Relaxed structures from a DFT study of an O vacancy holding one H in amorphous In-Ga-Zn oxide (In:Ga:Zn = 3:2:1)

They can include metastable forms and reference structures, such as a clean host or a free molecule. Learned potentials proposed many of the starting structures, and made any amorphous part.

A periodic cell (Ga24HIn36O101Zn12, charge -1), relaxed in HSE06:
174
Lattice="13.0751 0 0 0 13.0751 0 0 0 13.0751" pbc="T T T"
O 9.947 3.096 0.06
In 7.614 7.284 0.106
O 0.177 9.167 0.08
O 10.72 10.556 0.088
O 6.439 2.825 0.277
O 11.614 0.462 0.431
Zn 2.365 2.822 0.614
In 12.209 2.492 0.68
O 1.085 1.275 0.847
In 8.272 2.058 0.846
Zn 12.624 7.417 0.837
O 0.561 3.998 0.938
O 4.168 6.022 0.851
O 5.954 8.504 0.879
In 9.408 4.925 0.996
O 7.326 5.467 1
In 7.141 12.105 1.05
Ga 9.513 9.431 1.076
O 0.747 11.779 1.08
O 3.22 9.053 1.337
In 5.594 4.413 1.37
O 3.609 13.035 1.374
Ga 4.469 7.673 1.624
In 12.369 10.342 1.602
O 11.113 8.538 1.78
O 9.248 0.656 2.023
Ga 1.872 13.016 2.01
O 3.976 3.078 2.083
O 8.491 8.06 2.085
O 8.254 10.701 2.05
O 6.655 0.694 2.184
Zn 4.765 1.193 2.31
O 10.895 5.462 2.441
O 0.597 6.831 2.358
O 8.648 3.515 2.517
H 11.03 11.329 2.501
In 11.165 0.099 2.645
In 0.033 4.865 2.739
Ga 3.38 10.253 2.788
O 12.068 2.946 2.887
In 6.805 9.101 2.855
O 5.192 10.581 3.006
In 10.164 7.306 3.326
O 5.343 7.575 3.298
O 2.309 11.655 3.348
O 1.569 1.089 3.539
Zn 10.35 3.84 3.526
O 5.626 4.685 3.479
O 1.833 4.239 3.681
O 12.99 10.012 3.731
In 8.132 0.867 3.764
Ga 3.67 4.046 3.839
Zn 7.605 4.524 3.932
In 0.91 7.997 3.942
Zn 8.983 10.934 3.865
Ga 12.855 1.53 3.999
O 2.741 9.021 4.001
O 4.602 0.434 4.267
O 9.902 9.317 4.259
O 8.993 5.909 4.399
O 9.733 12.62 4.414
Ga 5.328 6.27 4.619
Ga 2.941 1.097 4.741
O 7.305 10.091 4.737
O 7.477 2.563 4.843
O 11.968 7.705 4.849
In 5.537 11.553 4.804
Ga 11.56 9.502 4.906
In 0.928 11.576 4.934
O 12.408 5.025 5.104
O 3.715 5.576 5.073
O 3.764 2.704 5.181
O 10.324 2.799 5.199
O 7.017 12.951 5.244
O 12.672 0.02 5.545
Zn 1.291 4.255 5.468
O 0.194 2.522 5.607
In 5.647 1.759 5.748
Ga 2.843 9.139 5.831
O 6.613 5.946 5.852
O 1.538 7.522 5.875
Ga 11.749 3.571 6.059
O 4.143 10.812 6.13
O 2.233 0.153 6.163
Ga 8.739 2.67 6.25
In 10.739 12.564 6.247
O 11.83 10.619 6.3
In 8.631 6.399 6.406
Ga 8.131 9.814 6.423
O 1.534 10.296 6.439
In 12.682 6.584 6.564
O 4.166 8.122 6.552
Zn 0.643 1.084 6.939
O 8.694 4.311 6.93
O 8.994 8.358 6.953
O 9.17 11.293 7.045
O 9.039 1.072 7.083
In 3.08 6.332 7.051
O 1.235 5.123 7.186
O 5.421 0.18 7.317
In 7.461 12.582 7.325
O 6.269 2.758 7.446
O 6.739 10.547 7.404
Zn 6.386 4.77 7.548
O 10.633 6.365 7.546
In 3.454 12.331 7.598
O 11.683 3.802 7.845
In 5.007 9.562 7.81
In 0.057 10.056 7.913
O 4.549 5.236 8.077
O 12.843 7.949 8.169
O 11.028 12.986 8.307
O 7.762 5.956 8.604
O 0.522 1.743 8.713
In 9.79 4.665 8.682
In 10.604 8.089 8.709
In 0.489 3.908 8.809
Zn 10.066 11.294 8.824
O 3.578 10.693 8.885
O 0.918 11.75 8.892
In 5.475 1.506 9.014
O 2.683 7.317 8.974
O 3.514 0.691 9.11
Ga 9.595 1.108 9.064
O 5.607 8.042 9.054
O 11.422 9.999 9.167
O 7.902 0.173 9.306
O 2.483 3.581 9.434
O 9.352 2.826 9.531
Ga 4.072 4.463 9.646
Ga 7.245 7.345 9.642
In 12.587 0.183 9.797
O 8.784 8.439 9.755
In 0.86 7.306 10.018
Ga 2.142 10.915 10.04
Ga 4.154 7.5 10.071
O 5.269 3.19 10.193
O 0.306 5.341 10.287
In 2.363 1.801 10.403
O 1.042 9.423 10.483
O 10.33 5.046 10.595
O 9.452 11.284 10.639
O 10.679 0.893 10.673
O 11.567 7.849 10.725
O 6.859 10.682 10.689
O 4.254 5.838 10.903
Ga 8.483 9.78 10.947
Ga 7.268 12.5 10.908
O 5.721 0.448 10.998
Zn 10.554 3.059 11.137
O 0.985 0.577 11.224
O 6.673 7.616 11.375
O 3.978 8.785 11.393
In 12.099 9.793 11.363
O 12.328 11.836 11.477
Ga 10.916 6.372 11.628
O 12.451 3.102 11.741
O 2.673 11.261 11.77
Zn 5.39 2.295 11.881
O 1.86 7.139 12.04
Ga 0.391 4.636 12.116
In 5.744 9.536 12.079
O 3.534 1.678 12.186
O 2.29 4.236 12.237
In 10.323 12.489 12.163
Ga 3.107 5.847 12.373
In 4.036 12.713 12.408
In 2.201 9.193 12.503
O 8.202 13.025 12.515
O 8.33 9.31 12.703
O 12.281 5.951 12.764
Ga 0.277 12.954 12.771
O 9.578 6.606 12.873
O 5.572 11.412 13.03

A periodic cell (Ga24HIn36O101Zn12, charge +1), relaxed in r2SCAN:
174
Lattice="13.0751 0 0 0 13.0751 0 0 0 13.0751" pbc="T T T"
In 7.716 7.407 0.22
O 6.433 2.798 0.273
O 11.751 0.451 0.458
Zn 2.4 2.805 0.534
In 12.186 2.464 0.586
Zn 12.572 7.463 0.673
O 1.183 1.252 0.842
In 8.278 1.944 0.807
O 4.119 6.025 0.844
O 0.523 3.976 0.913
In 9.351 4.857 0.867
O 7.309 5.518 0.946
O 5.944 8.549 0.866
O 0.958 11.676 0.995
O 10.588 11.158 1.118
In 7.015 12.007 1.079
In 5.603 4.441 1.314
O 3.176 9.079 1.262
O 3.711 13.025 1.347
Ga 9.531 9.575 1.52
In 12.484 10.312 1.534
Ga 4.436 7.695 1.565
O 11.144 8.476 1.705
O 3.968 3.059 2.023
Ga 1.967 12.984 1.969
O 9.476 0.814 2.101
O 6.761 0.703 2.152
Zn 4.866 1.22 2.228
O 0.615 6.9 2.206
O 8.46 8.026 2.214
O 8.023 10.724 2.279
O 8.627 3.484 2.426
O 10.819 5.324 2.399
In 12.925 5.023 2.549
In 11.255 12.9 2.611
Ga 3.364 10.277 2.699
O 12.112 2.736 2.82
In 6.742 9.033 2.95
O 5.178 10.573 2.963
In 10.158 7.207 3.294
O 5.266 7.516 3.263
Zn 10.343 3.578 3.392
O 2.348 11.679 3.368
O 1.696 1.053 3.511
O 5.661 4.609 3.459
O 1.696 4.01 3.581
O 12.989 9.957 3.585
Ga 0.609 2.49 3.749
In 8.241 0.866 3.755
Ga 3.691 3.897 3.756
Zn 7.641 4.48 3.841
In 0.904 8.045 3.841
O 9.938 9.527 3.818
O 2.787 8.996 3.918
Zn 8.777 11.017 4.096
O 4.729 0.401 4.195
O 8.909 5.889 4.378
O 9.809 12.598 4.435
Ga 5.257 6.176 4.552
Ga 3.063 0.951 4.726
O 11.808 7.712 4.748
Ga 11.473 9.528 4.727
In 5.601 11.567 4.738
O 7.54 2.556 4.826
In 0.712 11.64 4.764
O 12.442 4.988 4.906
O 3.578 5.452 4.886
O 7.225 9.997 4.881
O 3.802 2.618 5.116
O 10.371 2.756 5.162
Zn 1.496 5.044 5.225
O 7.122 12.896 5.257
H 12.616 0.924 5.388
O 0.273 2.441 5.582
O 1.389 7.094 5.584
In 5.725 1.773 5.704
Ga 3.004 9.428 5.668
O 12.619 0.055 5.849
Ga 11.867 3.532 5.937
O 6.461 6.042 5.894
O 2.255 0.131 6.15
O 11.841 10.678 6.074
O 4.194 10.862 6.098
Ga 8.818 2.654 6.231
O 1.451 10.248 6.185
In 8.54 6.37 6.374
In 10.628 12.526 6.357
In 12.526 6.547 6.473
O 3.998 8.174 6.529
Ga 8.044 9.769 6.587
O 9.09 8.351 6.775
O 8.614 4.28 6.925
O 9.014 1.053 7.123
Zn 0.895 1.177 7.072
In 2.973 6.422 7.133
O 9.126 11.227 7.138
O 1.174 5.162 7.183
O 5.451 0.206 7.326
O 6.155 2.841 7.419
In 7.447 12.562 7.404
Zn 6.311 4.823 7.537
O 10.592 6.317 7.471
O 6.692 10.515 7.58
In 3.487 12.358 7.605
O 11.675 3.779 7.72
In 0.049 10.083 7.74
In 4.95 9.508 7.841
O 12.838 7.971 8.016
O 4.487 5.335 8.079
O 11.003 12.919 8.405
In 10.579 8.117 8.546
In 9.795 4.611 8.622
O 7.74 6.01 8.558
O 0.505 1.778 8.799
In 0.45 3.944 8.755
O 0.893 11.779 8.787
O 11.401 10.041 8.935
O 3.549 10.7 8.851
In 5.331 1.637 8.956
O 2.624 7.401 8.99
Zn 9.901 11.292 9.045
O 3.424 0.757 9.072
Ga 9.658 1.053 9.124
O 5.582 8.021 9.105
O 2.471 3.636 9.386
O 8.243 12.851 9.411
O 9.35 2.768 9.522
Ga 7.286 7.417 9.606
O 8.804 8.547 9.62
Ga 4.038 4.528 9.652
In 12.574 0.147 9.842
In 0.755 7.33 9.958
Ga 2.084 10.95 9.971
Ga 4.093 7.508 10.081
O 5.276 3.294 10.188
O 0.274 5.353 10.254
In 2.265 1.886 10.396
O 1.003 9.451 10.368
O 10.369 4.976 10.53
O 11.573 7.798 10.574
O 10.688 0.844 10.784
O 7.057 10.685 10.823
O 5.776 0.535 10.855
O 4.245 5.876 10.937
O 9.941 10.818 10.987
Ga 7.242 12.519 10.978
Zn 10.585 3.018 11.1
Ga 8.547 9.588 11.143
In 12.02 9.824 11.063
O 1.071 0.462 11.2
O 6.976 7.906 11.383
O 3.955 8.764 11.413
Ga 10.911 6.344 11.537
O 12.526 3.049 11.637
O 12.341 11.788 11.598
O 2.674 11.247 11.688
Zn 5.418 2.344 11.837
O 1.783 7.16 12.021
In 5.701 9.576 12.044
O 3.548 1.73 12.126
Ga 0.38 4.629 12.054
O 2.273 4.242 12.207
In 10.346 12.458 12.334
In 3.956 12.762 12.332
Ga 3.047 5.883 12.377
In 2.12 9.235 12.438
O 8.201 12.993 12.589
O 12.237 5.899 12.733
O 9.567 6.551 12.777
Ga 0.364 12.902 12.775
O 0.022 9.204 12.947
O 5.522 11.485 12.893
O 8.597 9.377 12.965
O 9.982 3.025 13.073

A periodic cell (Ga24HIn36O101Zn12, charge +1), relaxed in HSE06:
174
Lattice="13.0751 0 0 0 13.0751 0 0 0 13.0751" pbc="T T T"
O 9.959 3.043 0.007
In 7.704 7.396 0.198
O 6.447 2.798 0.269
O 11.741 0.465 0.448
Zn 2.411 2.781 0.527
In 12.168 2.47 0.588
Zn 12.563 7.469 0.7
In 8.284 1.971 0.835
O 4.141 6.022 0.839
O 1.184 1.256 0.85
O 0.456 3.995 0.928
In 9.359 4.876 0.879
O 7.319 5.514 0.924
O 5.943 8.557 0.857
O 0.931 11.692 0.999
In 7.063 12.025 1.04
O 10.577 11.148 1.095
In 5.622 4.439 1.301
O 3.17 9.069 1.277
O 3.687 13.014 1.381
Ga 9.517 9.562 1.473
In 12.465 10.321 1.531
Ga 4.444 7.695 1.556
O 11.12 8.491 1.716
O 3.982 3.054 2.007
Ga 1.94 12.978 1.988
O 6.772 0.687 2.142
O 9.474 0.834 2.122
Zn 4.87 1.196 2.245
O 0.59 6.894 2.24
O 8.447 8.035 2.192
O 8.021 10.721 2.25
O 8.636 3.505 2.427
O 10.811 5.34 2.419
In 12.911 5.022 2.581
In 11.255 12.908 2.611
Ga 3.35 10.256 2.72
O 12.102 2.709 2.822
In 6.737 9.038 2.934
O 5.157 10.55 2.988
O 5.271 7.521 3.249
In 10.132 7.224 3.305
Zn 10.35 3.555 3.386
O 5.693 4.606 3.426
O 2.315 11.654 3.367
O 1.7 1.043 3.526
O 1.676 3.984 3.58
O 12.969 9.928 3.572
Ga 0.598 2.471 3.748
Ga 3.674 3.885 3.716
In 8.233 0.841 3.763
Zn 7.653 4.502 3.835
In 0.902 8.032 3.863
O 2.767 8.996 3.95
O 9.91 9.465 3.883
Zn 8.789 10.992 4.067
O 4.733 0.395 4.21
O 8.885 5.932 4.394
O 9.798 12.584 4.436
Ga 5.253 6.155 4.509
Ga 3.07 0.956 4.737
Ga 11.471 9.498 4.73
In 0.673 11.607 4.726
In 5.603 11.559 4.733
O 7.553 2.532 4.828
O 3.566 5.447 4.784
O 11.823 7.693 4.758
O 12.473 4.981 4.918
O 7.221 9.993 4.862
O 3.829 2.621 5.082
O 10.381 2.775 5.172
Zn 1.534 5.047 5.23
O 7.119 12.876 5.242
H 12.648 0.896 5.391
O 0.253 2.406 5.577
O 1.39 7.088 5.602
In 5.733 1.786 5.699
Ga 2.993 9.468 5.687
O 12.64 0.019 5.829
Ga 11.884 3.53 5.938
O 6.433 6.032 5.871
O 11.834 10.658 6.065
O 4.203 10.881 6.103
O 2.309 0.169 6.191
Ga 8.826 2.659 6.228
O 1.43 10.275 6.179
In 10.641 12.501 6.336
In 8.504 6.364 6.393
In 12.531 6.541 6.486
O 3.947 8.215 6.583
Ga 8.036 9.764 6.563
O 9.038 8.33 6.819
O 8.662 4.287 6.926
O 9.013 1.056 7.116
Zn 0.906 1.171 7.07
O 9.127 11.217 7.104
O 1.19 5.163 7.196
In 2.922 6.481 7.191
O 5.502 0.236 7.325
O 6.136 2.878 7.394
In 7.472 12.554 7.38
Zn 6.245 4.862 7.531
O 10.605 6.332 7.483
O 6.687 10.518 7.556
In 3.554 12.387 7.605
O 11.72 3.801 7.718
In 0.033 10.081 7.729
In 4.95 9.525 7.861
O 12.85 7.975 8.019
O 4.418 5.345 8.08
O 11.028 12.921 8.368
O 7.682 6.024 8.53
In 9.848 4.6 8.601
In 10.566 8.114 8.555
O 0.52 1.773 8.799
In 0.479 3.942 8.768
O 3.548 10.73 8.844
O 0.86 11.744 8.821
In 5.375 1.677 8.941
O 11.39 10.025 8.925
O 2.605 7.422 9.043
Zn 9.919 11.305 9.031
O 3.478 0.782 9.051
Ga 9.686 1.045 9.098
O 5.556 8.038 9.121
O 2.46 3.626 9.448
O 8.305 12.806 9.381
O 9.401 2.761 9.497
Ga 7.262 7.413 9.609
Ga 4.021 4.537 9.664
O 8.801 8.508 9.654
In 12.584 0.147 9.837
In 0.737 7.328 9.985
Ga 2.082 10.929 9.97
Ga 4.082 7.528 10.121
O 5.266 3.313 10.187
O 0.282 5.349 10.261
In 2.303 1.841 10.38
O 1.006 9.438 10.4
O 10.337 5.004 10.515
O 11.571 7.811 10.574
O 5.889 0.596 10.774
O 10.704 0.817 10.756
O 7.072 10.691 10.829
O 4.22 5.883 10.945
Ga 7.287 12.526 10.945
O 9.965 10.808 10.986
Zn 10.566 3.039 11.104
Ga 8.564 9.6 11.127
In 12.035 9.83 11.056
O 1.053 0.491 11.209
O 6.929 7.878 11.384
O 3.961 8.802 11.432
Ga 10.899 6.357 11.53
O 12.349 11.787 11.598
O 12.488 3.07 11.659
O 2.654 11.244 11.692
Zn 5.46 2.313 11.812
O 1.801 7.166 12.035
In 5.72 9.586 12.048
O 3.583 1.675 12.11
Ga 0.359 4.633 12.072
O 2.25 4.245 12.261
In 10.365 12.457 12.315
Ga 3.042 5.875 12.396
In 3.913 12.724 12.4
In 2.116 9.228 12.452
O 8.233 12.986 12.569
O 12.238 5.938 12.71
O 9.564 6.551 12.78
Ga 0.353 12.916 12.777
O 8.58 9.358 12.936
O 5.542 11.516 12.876
O 0.022 9.21 12.966

A periodic cell (Ga24HIn36O101Zn12, charge +1), relaxed in r2SCAN:
174
Lattice="13.0751 0 0 0 13.0751 0 0 0 13.0751" pbc="T T T"
O 6.473 2.922 0.158
In 7.774 7.427 0.321
O 11.754 0.491 0.389
In 12.062 2.504 0.636
Zn 2.352 2.845 0.612
In 8.22 1.912 0.691
Zn 12.633 7.326 0.707
O 1.286 1.16 0.789
O 4.152 6.043 0.811
O 0.509 3.874 0.939
In 9.329 4.79 0.891
O 5.977 8.57 0.883
In 7.019 12.05 1.044
O 7.348 5.553 1.139
O 10.639 11.129 1.097
O 0.711 11.77 1.167
In 5.596 4.458 1.313
O 3.173 9.065 1.286
O 3.787 13.017 1.401
Ga 4.47 7.705 1.562
In 12.405 10.082 1.578
O 11.125 8.373 1.735
Ga 9.506 9.633 1.681
H 0.104 12.258 1.793
O 9.308 0.626 1.917
O 3.959 3.11 2.027
Ga 2.092 0.044 2.059
O 6.689 0.779 2.064
Zn 4.845 1.319 2.267
O 10.903 5.196 2.336
O 0.542 6.764 2.285
O 7.964 10.779 2.299
O 8.508 8.06 2.365
O 8.593 3.346 2.465
In 11.081 12.826 2.54
In 13.066 4.779 2.728
Ga 3.359 10.261 2.742
O 12.01 2.656 2.913
In 6.733 9.087 2.997
O 5.149 10.614 2.984
In 10.253 7.045 3.222
O 5.279 7.559 3.264
O 2.321 11.698 3.328
O 1.626 1.181 3.516
Zn 10.285 3.67 3.487
O 5.607 4.669 3.473
In 8.198 1.003 3.644
O 1.811 4.242 3.641
O 13.056 9.909 3.594
O 10.055 9.983 3.669
Ga 3.653 4.092 3.79
Zn 7.583 4.478 3.802
In 0.955 7.936 3.844
O 2.759 9.021 3.959
Ga 12.94 1.544 4.077
Zn 8.63 11.223 4.178
O 4.659 0.546 4.258
O 9.043 5.709 4.335
O 9.83 12.822 4.376
Ga 5.323 6.28 4.607
O 11.719 7.731 4.739
Ga 11.47 9.557 4.675
Ga 2.962 1.149 4.768
O 7.45 2.561 4.846
In 0.822 11.561 4.849
In 5.497 11.629 4.757
O 7.211 9.932 4.908
O 12.367 5.025 4.989
O 3.677 5.62 5.031
O 7.241 12.702 5.036
O 3.705 2.794 5.191
O 10.3 2.766 5.215
O 12.664 0.147 5.401
Zn 1.328 4.292 5.446
O 0.239 2.594 5.64
In 5.606 1.924 5.726
O 1.441 7.567 5.808
Ga 2.867 9.203 5.778
O 6.612 6.066 5.856
Ga 11.73 3.593 6.023
O 11.958 10.694 6.027
O 2.218 0.177 6.134
O 4.188 10.823 6.131
In 10.753 12.558 6.219
Ga 8.711 2.663 6.264
In 8.676 6.36 6.311
O 1.595 10.387 6.39
In 12.61 6.604 6.457
O 4.121 8.144 6.554
Ga 8.086 9.75 6.559
O 9.161 8.347 6.754
Zn 0.669 1.119 6.939
O 8.616 4.306 6.942
In 3.024 6.358 7.013
O 9.203 11.242 6.966
O 8.958 1.069 7.122
O 1.174 5.167 7.137
O 5.506 0.225 7.177
In 7.497 12.546 7.264
O 6.241 2.879 7.427
O 10.63 6.292 7.467
Zn 6.393 4.89 7.558
O 6.788 10.518 7.617
In 3.443 12.317 7.551
O 11.628 3.745 7.815
In 5.004 9.551 7.825
In 0.062 10.055 7.769
O 4.546 5.335 8.052
O 12.81 7.954 8.07
O 11.078 12.963 8.259
O 7.782 6.011 8.62
In 10.588 8.088 8.566
O 0.535 1.742 8.713
In 0.447 3.904 8.749
In 9.743 4.628 8.672
O 0.903 11.747 8.834
In 5.431 1.595 8.908
O 2.631 7.329 8.935
O 11.394 10.046 8.923
O 3.6 10.726 8.917
O 3.517 0.732 8.996
Ga 9.685 1.041 9.038
Zn 9.916 11.305 8.97
O 5.624 8.069 9.143
O 8.356 12.728 9.324
O 2.472 3.639 9.354
O 9.331 2.735 9.526
Ga 4.059 4.518 9.598
Ga 7.311 7.423 9.655
O 8.839 8.535 9.66
In 12.609 0.139 9.781
In 0.781 7.282 9.95
Ga 4.098 7.495 10.022
Ga 2.108 10.925 10.008
O 5.239 3.247 10.143
O 0.277 5.307 10.247
In 2.371 1.85 10.316
O 1.027 9.408 10.379
O 10.338 4.963 10.571
O 11.577 7.785 10.607
O 5.919 0.56 10.749
O 10.723 0.781 10.688
O 4.254 5.862 10.897
O 7.122 10.645 10.858
Ga 7.318 12.479 10.888
O 9.999 10.79 10.993
O 1.1 0.501 11.132
Zn 10.59 2.988 11.063
In 12.046 9.812 11.067
Ga 8.613 9.56 11.211
O 7.036 7.883 11.449
O 3.967 8.747 11.387
Ga 10.905 6.331 11.567
O 12.409 11.778 11.606
O 12.485 3.011 11.666
Zn 5.44 2.307 11.79
O 2.57 11.238 11.789
Ga 0.379 4.568 12.045
O 1.792 7.106 12.014
In 5.729 9.545 12.027
O 3.597 1.661 12.085
O 2.271 4.215 12.229
Ga 3.078 5.846 12.346
In 10.376 12.445 12.288
In 2.147 9.153 12.432
In 3.929 12.721 12.386
O 8.22 12.979 12.512
O 12.251 5.838 12.711
Ga 0.367 12.997 12.701
O 9.575 6.501 12.836
O 5.517 11.472 12.864
O 9.943 2.992 13.049
O 0.06 9.126 12.983
O 8.677 9.356 13.044

A periodic cell (Ga24HIn36O101Zn12, charge +1), relaxed in HSE06:
174
Lattice="13.0751 0 0 0 13.0751 0 0 0 13.0751" pbc="T T T"
O 6.443 2.889 0.196
In 7.766 7.435 0.296
O 11.757 0.517 0.379
In 11.987 2.53 0.646
In 8.21 1.94 0.744
Zn 2.265 2.919 0.748
Zn 12.62 7.329 0.73
O 1.342 1.15 0.781
O 4.154 6.044 0.809
In 9.309 4.824 0.903
O 5.973 8.581 0.867
O 0.441 3.87 0.978
In 7.037 12.044 1.006
O 7.318 5.561 1.065
O 10.629 11.143 1.119
O 0.692 11.791 1.167
In 5.591 4.461 1.305
O 3.172 9.058 1.286
O 3.786 12.989 1.449
Ga 4.478 7.707 1.547
In 12.392 10.098 1.565
O 11.118 8.384 1.744
Ga 9.499 9.626 1.677
H 0.086 12.281 1.779
O 9.345 0.724 1.976
O 3.952 3.114 2.043
Ga 2.082 0.029 2.076
O 6.708 0.746 2.065
Zn 4.858 1.314 2.259
O 0.52 6.758 2.313
O 8.492 8.056 2.344
O 7.951 10.781 2.283
O 10.88 5.208 2.357
O 8.573 3.419 2.454
In 11.081 12.836 2.559
In 13.039 4.786 2.762
Ga 3.344 10.235 2.754
O 12.002 2.65 2.928
In 6.73 9.083 2.983
O 5.128 10.582 3.006
In 10.234 7.059 3.23
O 5.278 7.56 3.25
O 2.297 11.67 3.328
O 1.635 1.171 3.525
Zn 10.274 3.631 3.468
O 5.606 4.677 3.455
O 1.806 4.244 3.635
O 13.037 9.898 3.576
In 8.182 0.941 3.675
O 10.029 9.931 3.675
Ga 3.648 4.095 3.794
Zn 7.584 4.51 3.821
In 0.931 7.931 3.858
O 2.731 9.007 3.969
Ga 12.943 1.524 4.072
Zn 8.624 11.184 4.181
O 4.673 0.542 4.269
O 9.013 5.773 4.355
O 9.826 12.785 4.386
Ga 5.315 6.277 4.587
O 11.716 7.723 4.74
Ga 11.463 9.541 4.658
In 5.489 11.613 4.748
Ga 2.975 1.141 4.771
O 7.46 2.528 4.836
In 0.801 11.537 4.826
O 7.201 9.895 4.899
O 12.381 5.021 5.005
O 3.678 5.62 5.031
O 7.239 12.648 5.027
O 3.72 2.787 5.175
O 10.295 2.774 5.223
O 12.683 0.121 5.396
Zn 1.32 4.279 5.446
O 0.231 2.576 5.631
In 5.611 1.935 5.716
O 6.599 6.052 5.837
O 1.423 7.547 5.806
Ga 2.848 9.207 5.781
Ga 11.733 3.583 6.019
O 11.945 10.669 6.014
O 4.187 10.835 6.135
O 2.256 0.186 6.151
In 10.77 12.518 6.204
Ga 8.702 2.67 6.266
In 8.652 6.365 6.338
O 1.56 10.373 6.365
In 12.608 6.596 6.471
O 4.087 8.163 6.58
Ga 8.069 9.74 6.551
O 9.125 8.335 6.791
Zn 0.688 1.106 6.929
O 8.661 4.314 6.941
O 9.196 11.228 6.93
In 3.011 6.367 7.018
O 8.927 1.08 7.131
O 1.191 5.156 7.142
O 5.559 0.256 7.162
In 7.517 12.533 7.255
O 6.249 2.92 7.385
O 10.637 6.309 7.477
In 3.523 12.356 7.541
Zn 6.354 4.928 7.559
O 6.771 10.518 7.599
O 11.671 3.772 7.807
In 4.989 9.559 7.833
In 0.047 10.046 7.756
O 4.504 5.333 8.059
O 12.813 7.955 8.072
O 11.1 12.972 8.217
O 7.757 6.037 8.591
In 10.584 8.085 8.58
O 0.549 1.735 8.702
In 9.791 4.623 8.652
In 0.481 3.892 8.751
O 3.585 0.782 8.943
In 5.494 1.653 8.881
O 2.621 7.327 8.948
O 11.39 10.033 8.914
O 3.591 10.757 8.899
O 0.865 11.713 8.856
Ga 9.712 1.031 9.013
Zn 9.941 11.305 8.963
O 5.605 8.08 9.147
O 8.431 12.676 9.301
O 2.466 3.623 9.43
O 9.387 2.729 9.499
Ga 4.049 4.518 9.614
Ga 7.303 7.438 9.646
O 8.844 8.525 9.681
In 12.621 0.143 9.771
In 0.777 7.271 9.952
Ga 4.084 7.5 10.036
Ga 2.1 10.904 9.997
O 5.26 3.277 10.136
O 0.284 5.297 10.243
In 2.427 1.798 10.306
O 1.028 9.389 10.389
O 6.118 0.662 10.639
O 10.306 4.994 10.559
O 11.579 7.794 10.609
O 10.741 0.748 10.661
O 4.228 5.865 10.905
O 7.15 10.662 10.878
Ga 7.393 12.49 10.869
O 10.036 10.771 11.015
O 1.091 0.525 11.126
Zn 10.565 3.017 11.066
In 12.066 9.817 11.062
Ga 8.633 9.568 11.214
O 7.02 7.892 11.439
O 3.972 8.769 11.386
Ga 10.899 6.341 11.565
O 12.425 11.777 11.621
O 12.437 3.032 11.7
Zn 5.502 2.268 11.751
O 2.549 11.213 11.784
O 3.686 1.552 12.001
Ga 0.359 4.567 12.045
O 1.803 7.112 12.005
In 5.738 9.556 12.013
O 2.237 4.223 12.307
In 10.408 12.442 12.279
Ga 3.065 5.841 12.358
In 2.144 9.143 12.434
In 3.863 12.666 12.467
O 8.26 12.967 12.527
O 12.257 5.861 12.696
Ga 0.365 13.032 12.7
O 9.575 6.51 12.839
O 5.523 11.492 12.837
O 0.066 9.13 12.999
O 8.678 9.35 13.04
O 9.904 3.021 13.062
